Relaxed structures from a DFT study of an N dangling bond (backed by two Si) near the interface of nitrided SiO2 on Si(001)

They can include metastable forms and reference structures, such as a clean host or a free molecule. Learned potentials proposed many of the starting structures, and made any amorphous part.

A periodic cell (H4N9O79Si169, charge -1), relaxed in HSE06:
261
Lattice="12.1738 0 0 0 12.1738 0 0.1774 0.0424 29.7856" pbc="T T T"
O 0.754 5.764 0.157
O 4.875 9.821 0.206
Si 1.598 0.285 0.34
Si 10.68 11.706 0.307
O 7.175 2.682 0.391
Si 8.752 3.047 0.527
Si 4.03 5.366 0.595
Si 10.764 7.887 0.618
Si 6.381 10.352 0.608
Si 5.784 1.917 0.678
O 1.282 3.414 0.678
Si 3.423 9.272 0.737
Si 8.498 6.984 0.756
Si 0.075 6.342 1.569
Si 9.777 1.25 1.706
Si 1.409 2.191 1.752
Si 10.947 9.886 1.822
Si 4.854 3.648 1.941
Si 8.625 4.947 1.896
Si 3.755 7.285 1.899
Si 7.351 8.636 1.92
Si 6.117 0.029 1.996
Si 2.412 10.941 1.96
Si 11.627 1.827 3.088
Si 10.561 5.442 3.101
Si 1.836 6.753 3.14
Si 8.033 0.613 3.213
Si 6.745 4.324 3.209
Si 3.068 2.961 3.268
Si 5.562 7.911 3.258
Si 9.171 9.283 3.252
Si 0.6 10.298 3.253
Si 4.244 11.644 3.288
Si 0.033 0.024 4.528
Si 7.382 2.469 4.533
Si 11.059 3.639 4.518
Si 2.425 4.877 4.496
Si 9.859 7.327 4.451
Si 6.151 6.1 4.613
Si 1.254 8.506 4.597
Si 4.897 9.763 4.566
Si 3.701 1.236 4.693
Si 8.58 11.028 4.661
Si 5.577 1.856 5.948
Si 9.21 3.076 5.888
Si 0.657 4.271 5.918
Si 4.269 5.483 5.885
Si 8.03 6.722 5.874
Si 11.602 7.917 5.925
Si 3.092 9.132 5.93
Si 6.723 10.379 5.937
Si 1.834 0.615 5.954
Si 10.431 11.609 5.961
Si 6.142 0.021 7.306
Si 9.807 1.266 7.285
Si 1.263 2.464 7.293
Si 4.917 3.685 7.276
Si 8.604 4.905 7.261
Si 0.045 6.097 7.279
Si 3.694 7.299 7.277
Si 7.375 8.534 7.254
Si 11.021 9.752 7.288
Si 2.472 10.954 7.287
Si 7.986 0.627 8.634
Si 3.095 3.067 8.645
Si 6.754 4.311 8.618
Si 10.408 5.512 8.648
Si 1.871 6.704 8.646
Si 5.54 7.912 8.615
Si 9.183 9.149 8.634
Si 4.301 11.578 8.638
Si 11.62 1.866 8.655
Si 0.671 10.334 8.658
Si 3.686 1.229 9.986
Si 7.37 2.467 9.957
Si 11.032 3.703 10.002
Si 2.508 4.899 10.021
Si 6.152 6.12 10.016
Si 9.787 7.333 10.015
Si 1.262 8.51 10.032
Si 4.902 9.733 9.981
Si 8.579 10.969 9.993
Si 0.064 12.184 9.975
Si 5.532 1.853 11.291
Si 9.194 3.095 11.315
Si 6.732 10.344 11.323
Si 10.426 11.567 11.326
Si 1.873 0.602 11.358
Si 0.683 4.287 11.376
Si 4.328 5.541 11.399
Si 7.973 6.719 11.392
Si 11.6 7.929 11.398
Si 3.088 9.124 11.385
Si 9.841 1.259 12.607
Si 6.084 12.182 12.624
Si 1.314 2.442 12.704
Si 4.989 3.675 12.671
Si 8.59 4.872 12.738
Si 12.217 6.094 12.749
Si 7.341 8.554 12.736
Si 2.426 10.937 12.739
Si 3.712 7.357 12.82
Si 11 9.775 12.75
Si 7.965 0.66 13.838
Si 11.649 1.814 14.026
Si 3.192 3.053 14.007
Si 4.273 11.555 14.027
Si 6.774 4.251 14.104
Si 10.417 5.419 14.12
Si 1.827 6.736 14.137
Si 9.162 9.181 14.086
Si 5.57 7.979 14.187
Si 0.614 10.353 14.182
Si 7.414 2.355 15.344
Si 8.536 11.133 15.288
Si 3.759 1.223 15.367
Si 2.524 4.841 15.352
Si 9.788 7.294 15.371
Si 12.19 0.051 15.511
Si 11.044 3.562 15.475
Si 6.169 6.051 15.485
Si 4.964 9.882 15.541
Si 1.181 8.526 15.591
Si 5.762 1.272 16.601
Si 1.866 0.913 16.725
Si 9.368 2.405 16.659
Si 0.881 3.862 16.692
Si 4.17 5.826 16.707
Si 7.93 6.978 16.722
Si 6.63 11.219 16.674
Si 10.12 12.177 16.677
Si 3.189 8.896 16.798
Si 11.375 8.086 16.878
H 10.794 9.458 16.921
O 3.71 7.363 17.002
O 7.24 8.488 17.01
O 1.393 2.4 17.259
H 5.587 1.832 17.967
O 0.724 4.879 17.951
O 2.325 12.147 17.991
O 9.027 3.21 18.089
O 4.229 5.173 18.203
N 9.972 11.348 18.226
N 7.198 10.807 18.334
N 3.013 9.491 18.44
O 0.422 10.466 18.383
Si 7.042 9.107 18.512
Si 1.958 10.797 18.818
Si 8.413 6.689 19.019
O 5.569 8.755 19.032
Si 8.484 11.674 19.078
Si 11.187 7.472 19.235
Si 11.199 10.575 19.2
O 8.203 1.101 19.264
O 8.131 8.281 19.402
Si 8.388 2.703 19.494
Si 0.839 5.227 19.523
O 7.156 5.837 19.545
Si 4.073 8.746 19.61
Si 3.814 5.595 19.719
N 9.954 6.211 19.667
O 0.428 6.794 19.696
O 6.912 3.291 19.869
O 3.723 7.197 19.929
N 10.961 9.019 20.045
O 2.343 4.991 20.058
O 11.884 4.351 20.276
O 1.981 11.045 20.409
O 11.346 11.701 20.373
Si 6.551 4.728 20.544
O 8.769 11.159 20.589
Si 10.37 4.801 20.702
O 4.951 4.921 20.654
N 9.393 3.311 20.781
O 4.036 9.618 20.977
Si 10.093 11.682 21.404
Si 2.912 10.579 21.65
Si 10.725 9.025 21.789
O 7.323 4.988 21.941
O 9.843 0.915 22.044
O 10.501 5.334 22.242
Si 9.309 2.404 22.297
O 9.418 8.206 22.251
O 3.472 11.935 22.312
O 10.478 10.51 22.41
O 12.03 8.494 22.583
O 2.149 9.708 22.757
O 7.848 2.223 23
O 5.834 0.515 23.063
O 10.388 3.004 23.317
Si 7.041 5.643 23.397
Si 10.981 4.483 23.547
O 5.441 5.543 23.467
O 7.439 7.205 23.535
Si 4.31 0.313 23.57
O 0.414 4.442 23.637
Si 0.924 9.133 23.624
Si 8.734 8.173 23.736
Si 6.985 1.224 23.97
O 2.891 5.25 24.011
O 3.841 1.754 24.17
O 8.373 9.644 24.324
O 7.91 0.058 24.53
O 7.777 4.771 24.537
O 0.359 10.319 24.547
Si 4.369 5.431 24.641
O 1.38 7.939 24.606
Si 1.572 4.651 24.735
H 9.666 7.532 24.657
O 4.18 11.38 24.744
O 10.338 5.021 24.915
O 10.263 11.433 25.079
O 6.183 1.971 25.19
Si 8.704 10.999 25.187
Si 4.636 2.453 25.438
O 4.657 4.076 25.473
O 4.524 6.782 25.512
O 1.885 3.312 25.57
Si 8.948 4.603 25.662
Si 11.639 10.931 25.739
O 1.111 5.675 25.869
O 5.352 9.379 25.911
Si 0.872 7.24 25.976
Si 4.366 10.653 26.161
O 9.023 3.123 26.262
O 11.478 7.411 26.263
Si 5.254 7.856 26.484
O 0.307 12.071 26.497
O 2.982 10.005 26.722
O 8.338 10.789 26.729
O 8.684 5.649 26.843
O 6.72 7.352 26.847
N 3.79 2.052 26.902
O 11.27 9.855 26.875
Si 2.305 2.93 27.09
O 1.673 7.808 27.241
O 9.199 8.186 27.252
Si 10.791 8.404 27.334
O 4.843 11.749 27.261
O 10.839 1.629 27.471
Si 8.141 6.998 27.504
Si 9.316 2.218 27.62
O 1.199 1.994 27.747
Si 2.857 8.747 27.741
Si 12.212 0.887 27.758
O 4.27 7.942 27.768
N 8.229 1.061 27.977
Si 4.21 0.849 28.059
O 2.345 4.234 28.081
Si 8.421 11.631 28.145
O 9.505 3.355 28.826
O 11.315 8.11 28.82
O 9.859 11.235 28.919
O 2.934 0.379 28.955
O 7.324 10.795 29.047
O 5.253 1.51 29.083
O 7.962 6.783 29.081
H 5.119 5.619 29.227
N 0.192 0.122 29.339
O 2.569 9.184 29.255
Si 2.092 4.689 29.631

A periodic cell (H4N9O79Si169, net moment 1 μB), relaxed in HSE06:
261
Lattice="12.1738 0 0 0 12.1738 0 0.1774 0.0424 29.7856" pbc="T T T"
O 0.754 5.753 0.158
O 4.87 9.824 0.197
O 7.261 2.442 0.31
Si 1.603 0.284 0.357
Si 10.694 11.733 0.358
Si 8.766 3.007 0.591
Si 4.037 5.366 0.582
Si 10.768 7.872 0.62
Si 6.356 10.358 0.644
Si 5.784 1.877 0.694
O 1.292 3.401 0.67
Si 3.418 9.262 0.732
Si 8.498 6.98 0.753
Si 0.077 6.327 1.575
Si 9.811 1.25 1.785
Si 1.425 2.191 1.761
Si 10.945 9.874 1.822
Si 4.887 3.652 1.92
Si 8.605 4.941 1.898
Si 3.755 7.277 1.895
Si 7.351 8.63 1.919
Si 6.096 0.017 2.047
Si 2.413 10.928 1.962
Si 11.666 1.831 3.131
Si 10.56 5.423 3.096
Si 1.839 6.745 3.142
Si 8.029 0.602 3.245
Si 6.747 4.314 3.227
Si 3.099 2.953 3.257
Si 5.558 7.908 3.257
Si 9.168 9.277 3.256
Si 0.599 10.292 3.256
Si 4.225 11.624 3.32
Si 9.858 7.315 4.447
Si 0.045 0.011 4.549
Si 11.064 3.642 4.537
Si 2.438 4.868 4.491
Si 7.384 2.463 4.555
Si 6.152 6.1 4.618
Si 1.254 8.497 4.598
Si 4.895 9.746 4.583
Si 3.703 1.234 4.705
Si 8.583 11.013 4.679
Si 9.215 3.072 5.903
Si 0.671 4.27 5.922
Si 4.272 5.478 5.89
Si 8.033 6.716 5.878
Si 11.602 7.908 5.924
Si 3.088 9.122 5.941
Si 1.841 0.611 5.97
Si 5.577 1.85 5.963
Si 6.723 10.369 5.95
Si 10.435 11.602 5.973
Si 6.145 0.013 7.317
Si 9.811 1.26 7.295
Si 1.264 2.462 7.303
Si 4.919 3.682 7.284
Si 8.606 4.902 7.269
Si 0.052 6.094 7.283
Si 3.694 7.29 7.286
Si 7.378 8.525 7.262
Si 11.023 9.741 7.294
Si 2.478 10.947 7.296
Si 7.989 0.622 8.642
Si 6.755 4.308 8.625
Si 5.541 7.906 8.621
Si 9.186 9.144 8.64
Si 4.304 11.572 8.648
Si 11.622 1.864 8.664
Si 3.096 3.064 8.652
Si 10.413 5.509 8.651
Si 1.873 6.7 8.655
Si 0.673 10.329 8.662
Si 3.688 1.226 9.991
Si 7.372 2.464 9.962
Si 11.034 3.7 10.008
Si 2.509 4.896 10.029
Si 6.154 6.117 10.023
Si 9.791 7.329 10.02
Si 1.265 8.507 10.038
Si 4.906 9.727 9.988
Si 8.582 10.964 9.999
Si 0.066 12.18 9.979
Si 5.534 1.85 11.295
Si 9.195 3.093 11.32
Si 6.735 10.341 11.328
Si 10.428 11.565 11.33
Si 1.875 0.6 11.361
Si 0.684 4.284 11.382
Si 4.329 5.539 11.404
Si 7.976 6.717 11.396
Si 11.603 7.927 11.403
Si 3.09 9.122 11.39
Si 9.843 1.257 12.61
Si 6.086 12.179 12.627
Si 1.316 2.44 12.707
Si 4.991 3.673 12.674
Si 8.591 4.871 12.742
Si 7.344 8.551 12.739
Si 2.428 10.936 12.742
Si 12.219 6.093 12.753
Si 3.714 7.356 12.824
Si 11.003 9.775 12.754
Si 7.966 0.658 13.839
Si 11.651 1.813 14.028
Si 3.193 3.052 14.008
Si 4.275 11.554 14.03
Si 6.775 4.25 14.105
Si 10.418 5.42 14.123
Si 1.829 6.735 14.14
Si 9.164 9.182 14.088
Si 5.572 7.979 14.189
Si 0.617 10.354 14.185
Si 7.414 2.354 15.343
Si 8.537 11.132 15.29
Si 3.76 1.224 15.369
Si 2.527 4.841 15.353
Si 9.79 7.296 15.371
Si 12.192 0.052 15.514
Si 11.047 3.563 15.475
Si 6.169 6.05 15.485
Si 4.966 9.882 15.543
Si 1.184 8.526 15.592
Si 5.763 1.274 16.602
Si 1.867 0.917 16.727
Si 9.368 2.406 16.655
Si 0.884 3.864 16.691
Si 4.172 5.826 16.709
Si 7.928 6.982 16.718
Si 6.631 11.221 16.675
Si 10.12 12.181 16.677
Si 3.192 8.896 16.799
Si 11.376 8.092 16.875
H 10.794 9.464 16.92
O 3.713 7.363 17.006
O 7.235 8.489 17.012
O 1.394 2.403 17.261
O 0.728 4.888 17.946
H 5.589 1.835 17.968
O 2.326 12.15 17.991
O 9.024 3.214 18.084
O 4.232 5.173 18.205
N 9.972 11.354 18.229
N 7.199 10.81 18.336
N 3.014 9.493 18.441
O 0.421 10.469 18.382
Si 7.041 9.109 18.513
Si 1.959 10.8 18.814
Si 8.413 6.694 19.01
O 5.571 8.759 19.042
Si 8.483 11.677 19.078
Si 11.19 7.478 19.229
Si 11.201 10.583 19.198
O 8.202 1.104 19.269
O 8.133 8.284 19.402
Si 8.384 2.706 19.487
Si 0.843 5.232 19.518
O 7.158 5.84 19.539
Si 4.072 8.747 19.611
Si 3.813 5.597 19.718
N 9.954 6.216 19.658
O 0.427 6.798 19.699
O 6.912 3.294 19.873
O 3.722 7.198 19.931
N 10.961 9.026 20.046
O 2.343 4.993 20.06
O 11.885 4.351 20.268
O 1.976 11.048 20.407
O 11.348 11.709 20.375
Si 6.55 4.735 20.536
O 8.77 11.167 20.593
Si 10.372 4.808 20.682
O 4.952 4.927 20.658
N 9.394 3.317 20.773
O 4.027 9.613 20.984
Si 10.095 11.692 21.402
Si 2.904 10.579 21.644
Si 10.72 9.034 21.783
O 7.324 5.004 21.936
O 9.84 0.921 22.057
O 10.506 5.343 22.225
Si 9.305 2.414 22.283
O 9.404 8.227 22.252
O 3.467 11.933 22.313
O 10.48 10.519 22.414
O 12.014 8.485 22.587
O 2.132 9.72 22.758
O 7.836 2.24 22.985
O 5.834 0.505 23.068
O 10.363 3.022 23.325
Si 7.033 5.66 23.383
Si 10.987 4.492 23.521
O 5.438 5.542 23.469
O 7.424 7.225 23.54
Si 4.305 0.305 23.567
O 0.418 4.428 23.622
Si 0.922 9.113 23.617
Si 8.722 8.187 23.73
Si 6.978 1.242 23.951
O 2.885 5.258 24.02
O 3.843 1.748 24.172
O 8.367 9.662 24.339
O 7.934 0.102 24.532
O 7.779 4.795 24.532
Si 4.366 5.431 24.641
O 1.395 7.913 24.586
O 0.351 10.268 24.579
Si 1.564 4.649 24.728
H 9.648 7.551 24.66
O 4.179 11.375 24.744
O 10.357 5.053 24.893
O 10.28 11.445 25.092
O 6.185 1.976 25.19
Si 8.72 11.026 25.151
Si 4.632 2.453 25.436
O 4.653 4.075 25.475
O 4.525 6.781 25.514
O 1.887 3.312 25.565
Si 8.966 4.654 25.629
Si 11.649 10.915 25.754
O 1.072 5.663 25.862
O 5.36 9.38 25.922
Si 0.872 7.235 25.959
O 9.063 3.16 26.245
O 11.479 7.453 26.238
Si 4.36 10.647 26.158
Si 5.253 7.853 26.483
O 0.337 12.05 26.502
O 2.979 9.996 26.719
O 8.334 10.881 26.717
O 8.713 5.662 26.843
O 6.723 7.349 26.842
N 3.784 2.05 26.905
O 11.233 9.889 26.924
Si 2.3 2.935 27.085
O 1.675 7.795 27.228
O 9.19 8.213 27.255
Si 10.79 8.409 27.335
O 4.836 11.745 27.26
O 10.813 1.542 27.435
Si 8.144 7.008 27.5
Si 9.393 2.289 27.572
O 1.162 2.019 27.731
Si 2.855 8.735 27.736
Si 12.234 0.862 27.758
N 8.17 1.094 27.825
O 4.272 7.937 27.77
Si 4.197 0.843 28.058
O 2.343 4.235 28.077
Si 8.409 11.593 28.164
O 11.308 8.085 28.815
O 2.909 0.388 28.943
O 9.522 3.27 28.862
O 9.821 11.359 28.952
O 5.254 1.473 29.091
O 7.968 6.777 29.073
O 7.284 10.884 29.072
H 5.113 5.624 29.205
O 2.563 9.176 29.249
N 0.188 0.129 29.348
Si 2.096 4.684 29.631

A periodic cell (H4N9O79Si169, charge +1), relaxed in HSE06:
261
Lattice="12.1738 0 0 0 12.1738 0 0.1774 0.0424 29.7856" pbc="T T T"
O 0.755 5.75 0.161
O 4.878 9.817 0.223
Si 1.609 0.272 0.32
Si 10.694 11.708 0.283
O 7.19 2.656 0.43
Si 8.76 3.044 0.512
Si 4.031 5.358 0.57
Si 10.769 7.897 0.602
Si 6.381 10.351 0.591
Si 5.787 1.903 0.657
O 1.296 3.395 0.669
Si 8.502 6.987 0.736
Si 3.417 9.266 0.717
Si 0.084 6.348 1.56
Si 9.793 1.249 1.73
Si 1.416 2.188 1.756
Si 10.942 9.891 1.838
Si 4.861 3.657 1.947
Si 8.624 4.95 1.913
Si 3.756 7.271 1.899
Si 7.354 8.631 1.935
Si 6.114 0.023 2.023
Si 2.416 10.938 1.967
Si 11.64 1.826 3.095
Si 10.568 5.445 3.092
Si 1.836 6.757 3.136
Si 8.038 0.612 3.209
Si 6.751 4.315 3.207
Si 3.082 2.956 3.265
Si 5.555 7.911 3.252
Si 9.169 9.287 3.255
Si 0.599 10.31 3.251
Si 4.242 11.633 3.294
Si 11.067 3.646 4.527
Si 2.43 4.883 4.503
Si 9.863 7.319 4.465
Si 0.036 0.029 4.552
Si 7.383 2.469 4.556
Si 6.154 6.097 4.621
Si 1.257 8.505 4.603
Si 4.902 9.753 4.587
Si 3.701 1.239 4.707
Si 8.579 11.029 4.681
Si 9.221 3.074 5.891
Si 0.666 4.271 5.92
Si 4.274 5.482 5.887
Si 8.03 6.718 5.878
Si 11.604 7.92 5.929
Si 3.088 9.133 5.938
Si 6.724 10.381 5.95
Si 1.84 0.614 5.967
Si 5.58 1.848 5.958
Si 10.432 11.608 5.972
Si 6.143 0.019 7.326
Si 9.811 1.268 7.3
Si 1.267 2.466 7.309
Si 4.918 3.684 7.286
Si 8.607 4.901 7.272
Si 0.052 6.098 7.289
Si 3.696 7.297 7.29
Si 7.379 8.529 7.267
Si 11.021 9.748 7.304
Si 2.475 10.953 7.303
Si 7.989 0.627 8.645
Si 6.756 4.307 8.623
Si 5.541 7.911 8.622
Si 9.185 9.145 8.645
Si 11.625 1.866 8.666
Si 3.098 3.069 8.655
Si 10.412 5.513 8.652
Si 1.874 6.702 8.655
Si 0.672 10.332 8.668
Si 4.303 11.575 8.652
Si 3.688 1.229 9.996
Si 7.37 2.466 9.969
Si 11.034 3.703 10.011
Si 2.512 4.899 10.034
Si 6.155 6.117 10.023
Si 9.79 7.33 10.027
Si 1.264 8.509 10.042
Si 4.904 9.73 9.993
Si 8.58 10.966 10.003
Si 0.066 12.183 9.987
Si 5.533 1.853 11.299
Si 9.195 3.095 11.322
Si 6.734 10.341 11.331
Si 10.426 11.565 11.334
Si 1.876 0.602 11.366
Si 0.686 4.287 11.384
Si 4.331 5.541 11.407
Si 7.975 6.716 11.399
Si 11.603 7.927 11.407
Si 3.089 9.121 11.394
Si 9.843 1.258 12.613
Si 6.084 12.18 12.63
Si 1.314 2.441 12.71
Si 4.992 3.675 12.678
Si 8.591 4.871 12.745
Si 7.344 8.552 12.741
Si 2.427 10.936 12.745
Si 12.219 6.092 12.757
Si 3.716 7.355 12.828
Si 11.001 9.773 12.757
Si 7.965 0.659 13.841
Si 11.651 1.813 14.032
Si 3.193 3.051 14.012
Si 4.274 11.553 14.032
Si 6.776 4.25 14.111
Si 10.418 5.418 14.127
Si 1.83 6.734 14.144
Si 9.163 9.178 14.093
Si 5.572 7.978 14.195
Si 0.615 10.352 14.187
Si 7.414 2.353 15.346
Si 8.536 11.131 15.29
Si 3.76 1.221 15.371
Si 2.525 4.838 15.354
Si 9.791 7.292 15.374
Si 12.189 0.049 15.515
Si 11.045 3.56 15.478
Si 6.173 6.052 15.489
Si 4.968 9.882 15.545
Si 1.18 8.524 15.592
Si 5.762 1.275 16.605
Si 1.867 0.909 16.73
Si 9.369 2.404 16.664
Si 0.883 3.861 16.699
Si 4.172 5.823 16.713
Si 7.932 6.98 16.731
Si 6.63 11.22 16.68
Si 10.119 12.175 16.682
Si 3.189 8.895 16.802
Si 11.376 8.088 16.881
H 10.794 9.46 16.903
O 3.71 7.361 16.984
O 7.245 8.491 17.005
O 1.392 2.397 17.254
H 5.584 1.843 17.967
O 0.727 4.881 17.95
O 2.326 12.14 17.988
O 9.026 3.213 18.084
O 4.227 5.172 18.203
N 9.97 11.344 18.223
N 7.198 10.808 18.331
N 3.011 9.486 18.438
O 0.418 10.464 18.374
Si 7.041 9.107 18.511
Si 1.954 10.792 18.817
Si 8.412 6.691 19.028
O 5.565 8.754 19.017
Si 8.483 11.676 19.08
Si 11.188 7.472 19.24
Si 11.2 10.575 19.2
O 8.204 1.103 19.253
O 8.13 8.284 19.401
Si 8.387 2.704 19.493
Si 0.841 5.228 19.526
O 7.155 5.837 19.544
Si 4.074 8.744 19.611
Si 3.814 5.593 19.724
N 9.954 6.214 19.665
O 0.431 6.796 19.692
O 6.912 3.291 19.865
O 3.724 7.195 19.925
N 10.959 9.02 20.043
O 2.343 4.989 20.059
O 11.883 4.352 20.274
O 1.974 11.034 20.408
O 11.346 11.703 20.369
Si 6.551 4.727 20.544
O 8.77 11.163 20.589
Si 10.37 4.802 20.699
O 4.951 4.919 20.656
N 9.394 3.311 20.776
O 4.039 9.619 20.973
Si 10.096 11.685 21.404
Si 2.91 10.574 21.646
Si 10.721 9.026 21.787
O 7.323 4.989 21.941
O 9.846 0.917 22.046
O 10.496 5.337 22.239
O 9.412 8.21 22.249
Si 9.31 2.405 22.292
O 3.463 11.933 22.309
O 10.479 10.511 22.41
O 12.026 8.489 22.58
O 2.153 9.697 22.756
O 7.846 2.226 22.99
O 5.83 0.517 23.053
O 10.38 3.009 23.32
Si 7.039 5.643 23.394
Si 10.976 4.486 23.541
O 5.44 5.544 23.469
O 7.438 7.205 23.544
Si 4.306 0.316 23.557
O 0.409 4.446 23.633
Si 0.924 9.126 23.614
Si 8.732 8.174 23.733
Si 6.982 1.227 23.954
O 2.888 5.248 24.009
O 3.838 1.758 24.161
O 8.371 9.644 24.331
O 7.905 0.064 24.528
O 7.77 4.769 24.539
O 0.36 10.314 24.539
Si 4.365 5.43 24.637
O 1.374 7.935 24.606
Si 1.567 4.649 24.727
H 9.667 7.538 24.655
O 4.183 11.391 24.742
O 10.338 5.026 24.913
O 10.261 11.443 25.077
O 6.185 1.974 25.182
Si 8.702 11.005 25.173
Si 4.641 2.456 25.42
O 4.649 4.077 25.477
O 4.517 6.776 25.52
O 1.875 3.304 25.563
Si 8.948 4.606 25.652
Si 11.637 10.928 25.721
O 1.114 5.667 25.874
O 5.35 9.374 25.907
Si 0.87 7.232 25.97
Si 4.367 10.651 26.146
O 9.027 3.125 26.263
O 11.476 7.4 26.271
Si 5.249 7.853 26.479
O 0.307 12.065 26.491
O 2.98 10.012 26.717
O 8.339 10.81 26.725
O 8.685 5.645 26.846
N 3.793 2.047 26.892
O 6.714 7.354 26.86
O 11.262 9.859 26.867
Si 2.309 2.924 27.072
O 1.666 7.807 27.241
O 9.197 8.188 27.274
Si 10.79 8.407 27.322
O 4.851 11.736 27.263
O 10.843 1.631 27.491
Si 8.139 6.994 27.494
Si 9.321 2.228 27.612
Si 12.221 0.888 27.736
Si 2.853 8.748 27.723
O 1.213 1.985 27.753
O 4.268 7.949 27.771
Si 4.217 0.844 28.034
N 8.239 1.079 28.019
O 2.347 4.226 28.072
Si 8.424 11.643 28.133
O 9.51 3.371 28.826
O 11.323 8.135 28.818
O 9.859 11.238 28.922
O 2.952 0.375 28.96
O 7.328 10.806 29.048
O 5.262 1.503 29.072
O 7.958 6.772 29.081
H 5.136 5.617 29.218
O 2.566 9.19 29.246
N 0.203 0.118 29.338
Si 2.09 4.676 29.613
